Relaxed point defects in MgMoO4 (P2/c)

Each is one defect in a periodic cell, named by the atoms that it adds and removes. Nearby atoms may have rearranged, and its site needn't be the most stable one. Unless it was free, the lattice is the bulk crystal's, which may come from another functional.

One interstitial Fe atom (FeMg16Mo16O64, charge +1, atomic moments summing to 2.9 μB), loosely relaxed in r2SCAN:
97
Lattice="9.3801 -5.7002 0.0075 -9.3801 -5.7002 -0.0075 0.0024 -5.7002 -9.7688" pbc="T T T"
O -3.345 -14.871 -9.463
O 1.309 -14.838 -9.473
O 1.343 -9.144 -9.48
O -3.391 -9.157 -9.436
O -3.553 -12.083 -9.31
O 1.145 -12.067 -9.283
O 5.841 -12.094 -9.288
O 1.148 -6.387 -9.298
Mg 0.032 -16.128 -8.56
Mo -2.355 -13.158 -8.588
Mg -4.705 -10.405 -8.561
Mg 0.018 -10.379 -8.56
Mo 2.35 -7.467 -8.555
Mo 2.352 -13.144 -8.549
Mg 4.678 -10.387 -8.54
Mo -2.365 -7.471 -8.527
O -5.832 -12.087 -7.814
O -1.158 -12.103 -7.82
O 3.559 -12.077 -7.806
O -1.144 -6.4 -7.798
O -1.294 -14.883 -7.635
O -1.336 -9.17 -7.629
O -6.009 -9.149 -7.642
O 3.356 -9.145 -7.624
O 1.342 -13.625 -7.042
O 6.029 -7.959 -7.026
O -3.36 -7.925 -7.023
O 1.33 -7.925 -7.039
O -3.546 -10.717 -6.859
O 1.117 -10.694 -6.864
O 5.845 -10.697 -6.849
O 1.143 -4.992 -6.84
Mo 7.05 -9.593 -6.175
Mg 0.007 -12.397 -6.128
Mo -7.004 -9.616 -6.14
Mo -2.343 -9.644 -6.125
Mo 2.31 -9.609 -6.125
Mg -4.699 -6.688 -6.099
Mg 0.01 -6.699 -6.099
Mg 4.681 -6.711 -6.11
O -5.827 -10.704 -5.378
O -1.154 -10.714 -5.364
O 3.504 -10.715 -5.405
O -1.17 -4.982 -5.292
O 3.376 -7.953 -5.161
O -6.012 -7.93 -5.194
O -1.32 -7.946 -5.183
O 8.027 -7.926 -5.213
O -3.379 -9.172 -4.611
O 1.32 -9.151 -4.602
O -8.021 -9.122 -4.627
O 6.036 -9.234 -4.534
O 1.135 -12.08 -4.425
O -3.595 -6.374 -4.41
O 1.17 -6.382 -4.424
O 5.83 -6.409 -4.412
Mg -4.696 -10.404 -3.669
Mg 0.009 -10.399 -3.672
Mg 4.47 -10.381 -3.686
Mo -2.357 -7.601 -3.668
Mo -7.054 -7.467 -3.692
Mo 2.358 -7.468 -3.654
Mo 7.052 -7.461 -3.679
Mg 0.228 -4.681 -3.665
Fe -2.356 -5.102 -3.439
O -1.128 -12.105 -2.929
O -5.87 -6.381 -2.928
O -1.068 -6.421 -2.888
O 3.557 -6.386 -2.917
O -1.261 -3.51 -2.835
O -6.006 -9.154 -2.741
O -1.32 -9.189 -2.723
O 3.33 -9.126 -2.72
O 1.325 -7.925 -2.151
O 1.322 -2.249 -2.174
O -3.374 -7.96 -2.146
O 6.069 -7.947 -2.149
O 1.131 -10.701 -1.964
O -3.624 -4.989 -1.971
O 5.844 -5.022 -1.961
O 1.193 -5.018 -1.935
Mg -4.71 -6.677 -1.252
Mo -2.343 -9.652 -1.212
Mo 2.311 -9.615 -1.204
Mg 0.03 -6.699 -1.209
Mg 4.699 -6.717 -1.223
Mo 2.384 -3.913 -1.211
Mg 0.014 -1.013 -1.227
Mo -2.305 -3.847 -1.15
O -1.143 -10.723 -0.471
O -5.867 -4.991 -0.478
O -1.138 -4.987 -0.479
O 3.573 -4.998 -0.469
O -6.01 -7.922 -0.308
O -1.337 -7.929 -0.304
O 3.349 -7.922 -0.292
O -1.334 -2.244 -0.303

One interstitial Fe atom (FeMg16Mo16O64, charge +3, atomic moments summing to 1 μB), loosely relaxed in r2SCAN:
97
Lattice="9.3801 -5.7002 0.0075 -9.3801 -5.7002 -0.0075 0.0024 -5.7002 -9.7688" pbc="T T T"
O -3.366 -14.854 -9.462
O 1.334 -14.871 -9.491
O -3.306 -9.213 -9.478
O 1.276 -9.194 -9.471
O -3.542 -12.07 -9.285
O 1.158 -12.113 -9.28
O 5.822 -12.106 -9.293
O 1.141 -6.407 -9.274
Mg 0.021 -16.133 -8.592
Mo -2.355 -13.166 -8.576
Mo 2.366 -13.183 -8.552
Mg -4.688 -10.384 -8.556
Mo -2.366 -7.483 -8.552
Mg -0.019 -10.433 -8.512
Mg 4.691 -10.38 -8.548
Mo 2.357 -7.465 -8.529
O -5.835 -12.07 -7.826
O -1.138 -12.108 -7.829
O 3.559 -12.107 -7.804
O -1.156 -6.414 -7.825
O -1.274 -14.895 -7.633
O -6.072 -9.214 -7.634
O -1.333 -9.172 -7.612
O 3.368 -9.154 -7.641
O -3.376 -7.943 -7.059
O 1.344 -13.652 -6.987
O 1.348 -7.965 -7.04
O 6.082 -7.934 -6.996
O 1.105 -5.063 -6.855
O -3.566 -10.698 -6.84
O 1.166 -10.731 -6.847
O 5.863 -10.684 -6.842
Mg 0.019 -12.341 -6.172
Mo -7.127 -9.63 -6.169
Mo 7.109 -9.629 -6.174
Mg 4.663 -6.693 -6.164
Mo -2.34 -9.64 -6.1
Mo 2.366 -9.647 -6.109
Mg -0.012 -6.798 -6.139
Mg -4.627 -6.646 -6.138
O -1.15 -10.731 -5.356
O 3.57 -10.726 -5.36
O -1.162 -5.019 -5.36
O -5.922 -10.629 -5.345
O -1.354 -7.964 -5.181
O 3.397 -7.953 -5.18
O -5.975 -7.905 -5.187
O -1.233 -13.625 -5.137
O -3.382 -9.156 -4.592
O 1.356 -9.212 -4.605
O 6.051 -9.084 -4.561
O 1.186 -3.51 -4.544
O 1.112 -12.295 -4.358
O 1.143 -6.484 -4.448
O -3.532 -6.368 -4.402
O 5.758 -6.317 -4.44
Mg -4.726 -10.363 -3.669
Mg 0 -10.396 -3.667
Mg 4.725 -10.364 -3.664
Mo -2.38 -7.505 -3.668
Mo 2.379 -7.504 -3.668
Mo 6.761 -7.519 -3.699
Mg -0.002 -4.998 -3.668
Fe 0.002 -2.286 -3.664
Mo -6.763 -7.514 -3.636
O -1.108 -12.297 -2.979
O -1.144 -6.485 -2.887
O 3.531 -6.367 -2.933
O -5.758 -6.316 -2.893
O -6.055 -9.083 -2.774
O -1.193 -3.511 -2.792
O -1.357 -9.214 -2.73
O 3.381 -9.155 -2.742
O -3.397 -7.955 -2.155
O 1.354 -7.964 -2.154
O 1.233 -2.221 -2.196
O 5.973 -7.904 -2.148
O 1.148 -10.73 -1.977
O 1.161 -5.018 -1.975
O 5.808 -5.027 -1.966
O -3.461 -4.929 -1.995
Mo -2.367 -9.648 -1.226
Mo 2.339 -9.64 -1.233
Mg 0.011 -6.798 -1.196
Mg -4.663 -6.693 -1.171
Mg 4.626 -6.646 -1.196
Mo -2.252 -3.93 -1.174
Mo 2.27 -3.928 -1.153
Mg -0.021 -0.94 -1.16
O -1.168 -10.731 -0.487
O -1.106 -5.064 -0.479
O -5.815 -4.998 -0.5
O 3.516 -4.983 -0.484
O -1.349 -7.965 -0.295
O 3.375 -7.942 -0.275
O -1.345 -2.251 -0.347
O 3.298 -2.234 -0.331

One interstitial B atom (BMg16Mo16O64, charge +3), loosely relaxed in r2SCAN:
97
Lattice="9.3801 -5.7002 0.0075 -9.3801 -5.7002 -0.0075 0.0024 -5.7002 -9.7688" pbc="T T T"
O -3.346 -14.855 -9.495
O 1.355 -14.874 -9.46
O 1.335 -9.151 -9.462
O -3.407 -9.168 -9.446
O -3.552 -12.057 -9.317
O 1.126 -12.083 -9.293
O 5.857 -12.095 -9.284
O 1.151 -6.389 -9.282
Mg 0.059 -16.126 -8.57
Mo -2.361 -13.147 -8.616
Mg -4.745 -10.36 -8.558
Mg -0.006 -10.367 -8.565
Mg 4.699 -10.423 -8.594
Mo 2.351 -7.482 -8.577
Mo 2.321 -13.162 -8.55
Mo -2.303 -7.424 -8.512
O -5.84 -12.055 -7.888
O -1.16 -12.111 -7.825
O 3.538 -12.095 -7.822
O -1.121 -6.334 -7.777
O -1.306 -14.912 -7.671
O 3.406 -9.181 -7.633
O -6.035 -9.144 -7.611
O -1.299 -9.118 -7.623
O 1.309 -13.63 -7.039
O -3.326 -7.908 -7.028
O 1.42 -7.939 -7
O 6.035 -7.93 -7.017
O -3.521 -10.653 -6.903
O 1.15 -10.715 -6.867
O 5.837 -10.704 -6.861
O 1.127 -5 -6.818
Mg -4.684 -12.155 -6.312
Mo 2.378 -9.666 -6.181
Mo 7.053 -9.595 -6.247
Mg 0.01 -12.369 -6.126
Mo -7.046 -9.608 -6.106
Mo -2.317 -9.603 -6.107
Mg -4.708 -6.743 -6.123
Mg 0.033 -6.744 -6.128
O -5.828 -10.695 -5.374
O -1.139 -10.716 -5.369
O 3.535 -10.738 -5.379
O -1.234 -4.896 -5.317
O -6.046 -7.942 -5.171
O -1.306 -7.946 -5.178
O 7.994 -7.923 -5.168
O 3.7 -7.949 -5.129
O -3.346 -9.198 -4.602
O -8.082 -9.143 -4.595
O 1.464 -9.083 -4.616
B 4.982 -8.027 -4.647
O 5.765 -9.159 -4.546
O 1.135 -12.063 -4.41
O 5.659 -6.823 -4.423
O -3.553 -6.42 -4.422
O 1.175 -6.412 -4.444
Mg -4.737 -10.37 -3.657
Mg 0.061 -10.326 -3.697
Mo -7.076 -7.477 -3.668
Mo -2.339 -7.473 -3.668
Mg 0.032 -4.734 -3.68
Mg 4.607 -10.575 -3.623
Mo 2.246 -7.495 -3.552
Mo 7.311 -7.613 -3.503
O -1.083 -12.029 -2.91
O -5.855 -6.43 -2.896
O -1.148 -6.37 -2.946
O 3.502 -6.41 -2.92
O -1.294 -3.433 -2.789
O -6.052 -9.166 -2.732
O -1.312 -9.157 -2.746
O 3.356 -9.142 -2.725
O -3.349 -7.948 -2.163
O 1.263 -7.869 -2.122
O 6.072 -7.921 -2.098
O 1.293 -2.234 -2.149
O 1.163 -10.65 -1.97
O -3.539 -4.973 -1.977
O 1.117 -5.008 -1.965
O 5.856 -5.031 -2.01
Mo -2.34 -9.642 -1.255
Mo 2.389 -9.643 -1.173
Mg -4.702 -6.775 -1.226
Mg 4.687 -6.693 -1.212
Mg -0.066 -6.615 -1.197
Mo 2.331 -3.941 -1.222
Mg 0.039 -0.97 -1.174
Mo -2.443 -3.893 -1.13
O -1.136 -10.697 -0.486
O -5.813 -5.055 -0.499
O -1.181 -4.958 -0.485
O 3.534 -5.027 -0.499
O 3.349 -7.951 -0.31
O -1.339 -7.91 -0.315
O 3.361 -2.267 -0.295
O -1.34 -2.227 -0.28

One interstitial B atom (BMg16Mo16O64, charge +1, atomic moments summing to 1.9 μB), loosely relaxed in r2SCAN:
97
Lattice="9.3801 -5.7002 0.0075 -9.3801 -5.7002 -0.0075 0.0024 -5.7002 -9.7688" pbc="T T T"
O -3.375 -14.863 -9.474
O 1.311 -14.834 -9.477
O -3.37 -9.153 -9.47
O 1.338 -9.138 -9.474
O -3.541 -12.052 -9.341
O 1.166 -12.062 -9.272
O 5.822 -12.065 -9.314
O 1.143 -6.376 -9.299
Mo -2.238 -13.059 -8.695
Mg 0.023 -16.121 -8.591
Mg 4.643 -10.422 -8.55
Mo -2.361 -7.436 -8.555
Mo 2.353 -13.154 -8.528
Mg -4.7 -10.387 -8.546
Mg 0.037 -10.347 -8.541
Mo 2.334 -7.461 -8.545
O -1.253 -14.755 -7.827
O -5.839 -12.074 -7.827
O 3.559 -12.091 -7.772
O -1.113 -12.023 -7.828
O -1.166 -6.348 -7.812
O -1.338 -9.154 -7.654
O -6.049 -9.165 -7.627
O 3.373 -9.15 -7.608
O -3.366 -7.902 -7.063
O 6.034 -7.845 -7.119
O 1.325 -13.62 -7.018
O 1.33 -7.917 -7.042
O 5.835 -10.619 -6.879
O -3.55 -10.669 -6.839
O 1.153 -10.684 -6.837
O 1.078 -4.979 -6.816
Mo 6.975 -9.34 -6.402
Mg -0.003 -12.385 -6.103
Mo -7.057 -9.617 -6.118
Mo -2.293 -9.603 -6.115
Mo 2.367 -9.62 -6.096
Mg -4.665 -6.702 -6.066
Mg -0.045 -6.693 -6.108
Mg 4.67 -6.64 -6.129
O -1.158 -10.76 -5.365
O -5.851 -10.697 -5.375
O 3.541 -10.724 -5.343
O -1.277 -8.026 -5.272
O 8.007 -8.034 -5.208
O -6.021 -7.941 -5.176
O 3.383 -7.938 -5.181
O -1.373 -5.087 -5.193
O 1.347 -9.153 -4.587
O -8.061 -9.142 -4.589
O -3.359 -9.124 -4.598
B -2.628 -5.136 -4.595
O 1.135 -12.093 -4.409
O 6.109 -9.593 -4.431
O 5.845 -6.565 -4.434
O 1.14 -6.377 -4.427
O -3.399 -6.254 -4.416
Mg -4.704 -10.366 -3.695
Mg 0.032 -10.421 -3.697
Mo -7.054 -7.482 -3.672
Mo 2.34 -7.457 -3.678
Mg 0.033 -4.691 -3.662
Mo 7.065 -7.542 -3.604
Mg 4.515 -10.447 -3.545
Mo -2.134 -7.716 -3.545
O -1.159 -12.111 -2.936
O -5.836 -6.419 -2.908
O -1.095 -6.426 -2.919
O 3.545 -6.375 -2.947
O -6.021 -9.154 -2.737
O -1.296 -9.238 -2.729
O 3.341 -9.119 -2.71
O -1.309 -3.473 -2.712
O 1.328 -7.909 -2.156
O 1.316 -2.232 -2.155
O -3.361 -8.047 -2.091
O 6.008 -7.975 -2.144
O 1.136 -10.702 -1.971
O 5.807 -5.093 -2.004
O 1.153 -4.984 -1.964
O -3.536 -5.02 -1.928
Mo -2.463 -9.686 -1.198
Mo 2.313 -9.612 -1.206
Mg -4.686 -6.752 -1.238
Mg 4.659 -6.727 -1.236
Mg 0.078 -6.634 -1.226
Mo -2.347 -3.939 -1.178
Mo 2.36 -3.911 -1.215
Mg -0.005 -0.996 -1.213
O -1.164 -10.692 -0.497
O -5.853 -4.986 -0.492
O -1.13 -5.014 -0.456
O 3.541 -5.014 -0.481
O -1.313 -7.871 -0.383
O 3.352 -7.926 -0.269
O -1.347 -2.228 -0.301
O 3.359 -2.242 -0.292

One interstitial B atom (BMg16Mo16O64, charge -1), loosely relaxed in r2SCAN:
97
Lattice="9.3801 -5.7002 0.0075 -9.3801 -5.7002 -0.0075 0.0024 -5.7002 -9.7688" pbc="T T T"
O -3.422 -14.853 -9.526
O 1.309 -14.839 -9.475
O -3.376 -9.143 -9.456
O 1.329 -9.138 -9.453
O -3.565 -12.051 -9.343
O 1.181 -12.062 -9.277
O 5.823 -12.052 -9.316
O 1.118 -6.367 -9.293
Mo -2.204 -13.031 -8.705
Mg -0.023 -16.098 -8.571
Mg -4.689 -10.417 -8.553
Mo -2.363 -7.434 -8.552
Mo 2.364 -13.158 -8.532
Mg 0.028 -10.357 -8.531
Mg 4.658 -10.416 -8.547
Mo 2.307 -7.464 -8.54
O -1.33 -14.728 -7.894
O -5.854 -12.076 -7.831
O 3.567 -12.087 -7.773
O -1.067 -11.985 -7.819
O -1.17 -6.338 -7.793
O -6.032 -9.168 -7.641
O -1.323 -9.134 -7.647
O 3.367 -9.149 -7.604
O 6.043 -7.857 -7.17
O 1.329 -13.623 -7.026
O -3.361 -7.904 -7.046
O 1.318 -7.912 -7.021
O 5.811 -10.646 -6.86
O -3.554 -10.691 -6.844
O 1.159 -10.689 -6.83
O 1.067 -4.97 -6.814
Mo 6.95 -9.354 -6.389
Mg 4.692 -6.673 -6.159
Mg -0.011 -12.385 -6.106
Mo -7.045 -9.611 -6.126
Mo -2.307 -9.598 -6.13
Mo 2.368 -9.617 -6.09
Mg -4.66 -6.685 -6.07
Mg -0.056 -6.657 -6.094
O -1.157 -10.757 -5.363
O -5.842 -10.713 -5.387
O 3.544 -10.721 -5.328
O 8.038 -8.053 -5.209
O -1.271 -8.022 -5.238
O -6.009 -7.944 -5.189
O 3.39 -7.943 -5.18
O -1.335 -5.099 -5.16
O 1.339 -9.151 -4.581
O -8.044 -9.145 -4.58
O -3.365 -9.124 -4.606
B -2.6 -5.113 -4.595
O 1.133 -12.093 -4.412
O 6.127 -9.582 -4.375
O 5.836 -6.584 -4.445
O 1.144 -6.376 -4.417
O -3.381 -6.243 -4.419
Mg -4.706 -10.377 -3.706
Mg 0.019 -10.438 -3.706
Mo -7.053 -7.497 -3.673
Mo 2.344 -7.466 -3.675
Mg 0.042 -4.687 -3.65
Mo -2.13 -7.704 -3.555
Mo 7.057 -7.576 -3.628
Mg 4.526 -10.458 -3.531
O 3.549 -6.373 -2.951
O -1.162 -12.137 -2.949
O -5.821 -6.424 -2.908
O -1.094 -6.426 -2.908
O -6.014 -9.155 -2.737
O -1.298 -9.229 -2.748
O 3.338 -9.125 -2.714
O -1.298 -3.484 -2.689
O -3.353 -8.024 -2.127
O 6.01 -7.977 -2.129
O 1.329 -7.909 -2.146
O 1.314 -2.23 -2.148
O 1.125 -10.702 -1.976
O 5.806 -5.096 -2.032
O 1.148 -4.985 -1.952
O -3.548 -5.023 -1.92
Mo -2.466 -9.688 -1.194
Mo 2.303 -9.608 -1.206
Mg -4.681 -6.756 -1.228
Mg 4.674 -6.712 -1.239
Mg 0.073 -6.623 -1.221
Mo -2.354 -3.935 -1.168
Mo 2.367 -3.899 -1.204
Mg -0.019 -0.99 -1.22
O -1.163 -10.707 -0.504
O -5.863 -4.986 -0.494
O 3.549 -5.018 -0.48
O -1.296 -7.878 -0.416
O -1.139 -5.021 -0.44
O 3.359 -7.93 -0.28
O -1.342 -2.228 -0.291
O 3.339 -2.238 -0.295

One interstitial B atom (BMg16Mo16O64, atomic moments summing to 0.9 μB), loosely relaxed in r2SCAN:
97
Lattice="9.3801 -5.7002 0.0075 -9.3801 -5.7002 -0.0075 0.0024 -5.7002 -9.7688" pbc="T T T"
O -3.416 -14.873 -9.526
O 1.311 -14.837 -9.475
O -3.373 -9.144 -9.456
O 1.332 -9.144 -9.466
O -3.562 -12.053 -9.331
O 1.183 -12.063 -9.282
O 5.82 -12.058 -9.32
O 1.126 -6.371 -9.295
Mo -2.197 -13.029 -8.695
Mg -0.029 -16.086 -8.58
Mg -4.682 -10.413 -8.551
Mo -2.369 -7.432 -8.551
Mo 2.36 -13.157 -8.532
Mg 0.029 -10.357 -8.532
Mg 4.653 -10.416 -8.542
Mo 2.313 -7.457 -8.542
O -1.328 -14.722 -7.89
O -5.856 -12.076 -7.823
O 3.559 -12.093 -7.771
O -1.062 -11.976 -7.816
O -1.176 -6.338 -7.805
O -6.04 -9.175 -7.633
O -1.333 -9.143 -7.648
O 3.364 -9.149 -7.606
O -3.331 -13.55 -7.169
O -3.37 -7.906 -7.059
O 1.332 -13.621 -7.021
O 1.318 -7.909 -7.033
O 5.806 -10.646 -6.868
O -3.547 -10.672 -6.835
O 1.164 -10.682 -6.829
O 1.072 -4.967 -6.822
Mo 6.944 -9.357 -6.393
Mg 4.7 -6.674 -6.154
Mg -0.013 -12.395 -6.105
Mo -7.05 -9.619 -6.124
Mo -2.29 -9.602 -6.116
Mo 2.372 -9.617 -6.088
Mg -4.649 -6.684 -6.063
Mg -0.066 -6.662 -6.099
O -1.156 -10.757 -5.359
O -5.85 -10.703 -5.382
O 3.542 -10.717 -5.326
O -1.277 -8.027 -5.276
O 8.037 -8.046 -5.206
O -6.012 -7.938 -5.18
O 3.383 -7.935 -5.182
O -1.338 -5.098 -5.17
O 1.345 -9.152 -4.579
O -8.048 -9.145 -4.585
O -3.362 -9.124 -4.606
B -2.601 -5.115 -4.594
O 1.142 -12.095 -4.412
O 6.132 -9.575 -4.378
O 5.835 -6.576 -4.439
O 1.147 -6.375 -4.424
O -3.389 -6.235 -4.42
Mg -4.696 -10.378 -3.704
Mg 0.022 -10.433 -3.696
Mo -7.048 -7.485 -3.672
Mo 2.339 -7.46 -3.676
Mg 0.031 -4.686 -3.658
Mo -2.133 -7.705 -3.552
Mo 7.06 -7.573 -3.631
Mg 4.536 -10.457 -3.53
O -1.16 -12.138 -2.952
O -5.828 -6.429 -2.901
O -1.093 -6.425 -2.911
O 3.545 -6.38 -2.943
O -6.02 -9.162 -2.738
O -1.3 -9.238 -2.748
O 3.341 -9.128 -2.711
O -1.298 -3.482 -2.688
O 1.329 -7.908 -2.153
O 1.318 -2.229 -2.155
O -3.369 -8.046 -2.112
O 6.016 -7.979 -2.129
O 1.133 -10.704 -1.974
O 5.811 -5.096 -2.026
O 1.153 -4.982 -1.96
O -3.543 -5.025 -1.916
Mo -2.47 -9.681 -1.2
Mo 2.309 -9.615 -1.206
Mg -4.669 -6.762 -1.217
Mg 4.676 -6.726 -1.242
Mg 0.068 -6.632 -1.224
Mo -2.354 -3.936 -1.171
Mo 2.362 -3.908 -1.209
Mg -0.024 -0.991 -1.22
O -1.17 -10.698 -0.506
O -5.862 -4.987 -0.489
O 3.541 -5.013 -0.477
O -1.303 -7.874 -0.413
O -1.138 -5.019 -0.443
O 3.358 -7.928 -0.275
O -1.345 -2.226 -0.289
O 3.34 -2.237 -0.294

One interstitial B atom (BMg16Mo16O64, charge +2, atomic moments summing to 0.9 μB), loosely relaxed in r2SCAN:
97
Lattice="9.3801 -5.7002 0.0075 -9.3801 -5.7002 -0.0075 0.0024 -5.7002 -9.7688" pbc="T T T"
O -3.348 -14.852 -9.505
O 1.349 -14.868 -9.457
O 1.342 -9.153 -9.462
O -3.394 -9.153 -9.447
O 1.132 -12.078 -9.293
O 5.86 -12.077 -9.265
O -3.558 -12.034 -9.34
O 1.15 -6.393 -9.293
Mg 0.057 -16.133 -8.573
Mo -2.389 -13.14 -8.625
Mg -0.019 -10.373 -8.575
Mg 4.732 -10.408 -8.55
Mg -4.729 -10.348 -8.574
Mo 2.346 -7.485 -8.577
Mo 2.325 -13.155 -8.544
Mo -2.296 -7.43 -8.522
O -5.845 -12.052 -7.895
O -1.165 -12.115 -7.841
O 3.542 -12.088 -7.814
O -1.11 -6.343 -7.782
O -1.289 -14.916 -7.673
O 3.391 -9.178 -7.63
O -6.028 -9.141 -7.618
O -1.293 -9.125 -7.612
O 6.002 -7.918 -7.09
O 1.313 -13.626 -7.039
O -3.32 -7.911 -7.018
O 1.41 -7.927 -6.995
O -3.528 -10.652 -6.912
O 1.135 -10.713 -6.864
O 5.853 -10.644 -6.808
O 1.143 -4.995 -6.833
Mg -4.681 -12.162 -6.326
Mo 2.361 -9.663 -6.174
Mo 7.142 -9.564 -6.196
Mg -0.043 -12.412 -6.124
Mo -7.036 -9.607 -6.111
Mo -2.323 -9.605 -6.11
Mg -4.679 -6.709 -6.127
Mg 0.012 -6.718 -6.111
O -5.825 -10.699 -5.379
O -1.151 -10.73 -5.372
O 3.519 -10.733 -5.374
O -1.185 -4.99 -5.34
O -1.304 -7.96 -5.17
O 7.973 -8.004 -5.243
O -6.033 -7.939 -5.184
O 3.681 -7.952 -5.123
O -8.068 -9.153 -4.597
O -3.35 -9.205 -4.6
O 1.445 -9.085 -4.609
B 4.975 -8.015 -4.647
O 5.752 -9.142 -4.524
O 5.628 -6.797 -4.457
O 1.136 -12.078 -4.429
O -3.553 -6.42 -4.418
O 1.183 -6.408 -4.439
Mg -4.724 -10.405 -3.663
Mg 0.051 -10.343 -3.7
Mo -7.075 -7.482 -3.681
Mo -2.339 -7.476 -3.667
Mg 0.001 -4.697 -3.664
Mg 4.612 -10.563 -3.627
Mo 7.291 -7.551 -3.468
Mo 2.246 -7.492 -3.549
O -1.042 -11.998 -2.905
O -5.86 -6.427 -2.909
O -1.148 -6.375 -2.941
O 3.501 -6.416 -2.904
O -1.324 -3.446 -2.75
O -6.037 -9.176 -2.738
O -1.307 -9.154 -2.748
O 3.348 -9.144 -2.721
O -3.354 -7.958 -2.171
O 1.307 -2.239 -2.155
O 1.259 -7.867 -2.115
O 1.163 -10.649 -1.971
O 6.06 -7.946 -2.041
O -3.575 -5.021 -1.972
O 1.132 -5.007 -1.965
O 5.864 -5.034 -2.01
Mo -2.327 -9.642 -1.253
Mo 2.381 -9.638 -1.173
Mg -4.699 -6.76 -1.244
Mg 4.706 -6.698 -1.194
Mg -0.077 -6.612 -1.189
Mo -2.459 -3.913 -1.168
Mo 2.347 -3.942 -1.222
Mg 0.034 -0.989 -1.184
O -1.129 -10.702 -0.485
O -5.828 -5.051 -0.492
O -1.171 -4.955 -0.493
O 3.549 -5.016 -0.482
O -1.348 -7.922 -0.331
O 3.347 -7.945 -0.303
O 3.363 -2.257 -0.299
O -1.32 -2.227 -0.252

One interstitial P atom (Mg16Mo16O64P, charge -1), loosely relaxed in r2SCAN:
97
Lattice="9.3801 -5.7002 0.0075 -9.3801 -5.7002 -0.0075 0.0024 -5.7002 -9.7688" pbc="T T T"
O 1.334 -9.167 -9.573
O -3.341 -14.871 -9.483
O -3.352 -9.176 -9.459
O 1.317 -14.878 -9.337
O 5.83 -12.096 -9.292
O 1.137 -12.028 -9.342
O 1.083 -6.417 -9.29
O -3.566 -12.118 -9.226
Mo 2.235 -7.635 -8.727
Mo -2.285 -13.19 -8.586
Mo 2.326 -13.106 -8.596
Mg -0.008 -10.393 -8.594
Mg 4.677 -10.398 -8.572
Mo -2.369 -7.499 -8.561
Mg 0.041 -16.198 -8.463
Mg -4.717 -10.391 -8.503
O -1.121 -12.085 -7.812
O 3.55 -12.026 -7.823
O -1.173 -6.394 -7.807
O 3.302 -9.145 -7.67
O -1.273 -14.875 -7.631
O -1.303 -9.152 -7.607
O -5.965 -9.086 -7.619
O -6.015 -12.117 -7.517
O 6.076 -7.998 -7.053
O 1.347 -13.475 -7.034
O -3.365 -7.941 -7.027
O -3.541 -10.701 -6.858
O 5.832 -10.703 -6.858
O 1.117 -10.597 -6.859
O 1.388 -7.65 -6.808
O 1.317 -5.214 -6.765
Mg 4.949 -6.7 -6.162
Mg -4.677 -6.633 -6.154
Mg -0.007 -12.332 -6.066
Mo -2.335 -9.609 -6.089
Mo 2.348 -9.568 -6.106
Mo 7.033 -9.609 -6.119
Mo -7.03 -9.288 -6.114
Mg -0.255 -6.705 -6.052
P 2.348 -6.386 -6.104
O -6 -10.915 -5.451
O 3.579 -10.595 -5.351
O 3.308 -7.65 -5.405
O -1.144 -5.007 -5.367
O -1.137 -10.704 -5.349
O -1.382 -8 -5.158
O 8.061 -7.94 -5.183
O -6.031 -7.775 -5.183
O 1.329 -6.416 -4.701
O -3.412 -9.174 -4.586
O -8.095 -9.086 -4.603
O 5.998 -9.149 -4.602
O 1.393 -9.144 -4.543
O 1.145 -12.024 -4.388
O -3.561 -6.385 -4.409
O 5.872 -6.392 -4.409
Mg -4.724 -10.497 -3.749
Mo 7.062 -7.496 -3.651
Mg 0.038 -4.696 -3.719
Mg 0.022 -10.397 -3.637
Mg 4.702 -10.39 -3.617
Mo -2.4 -7.489 -3.631
Mo -7.013 -7.406 -3.622
Mo 2.464 -7.638 -3.484
O -1.115 -6.42 -2.996
O -1.135 -12.1 -2.918
O -5.999 -9.176 -2.874
O 3.618 -6.419 -2.922
O -5.82 -6.328 -2.879
O -1.33 -3.479 -2.762
O -1.344 -9.173 -2.735
O 3.359 -9.168 -2.637
O 1.321 -2.249 -2.162
O 6.025 -7.957 -2.14
O -3.377 -7.923 -2.123
O 1.321 -8.004 -2.002
O 1.155 -5.036 -2.05
O 5.845 -5.018 -1.987
O 1.091 -10.74 -1.909
O -3.553 -5.025 -1.941
Mo 2.42 -3.975 -1.35
Mg 0.013 -6.672 -1.278
Mo -2.342 -9.665 -1.223
Mg -4.699 -6.669 -1.173
Mg 4.703 -6.724 -1.207
Mo -2.341 -3.925 -1.227
Mg -0.011 -1.023 -1.233
Mo 2.272 -9.677 -1.088
O -1.153 -10.72 -0.452
O -1.134 -5.027 -0.508
O 3.599 -5.042 -0.531
O -6.005 -8.001 -0.447
O -5.839 -5.037 -0.399
O 3.37 -7.951 -0.28
O -1.309 -7.927 -0.327
O -1.332 -2.259 -0.305
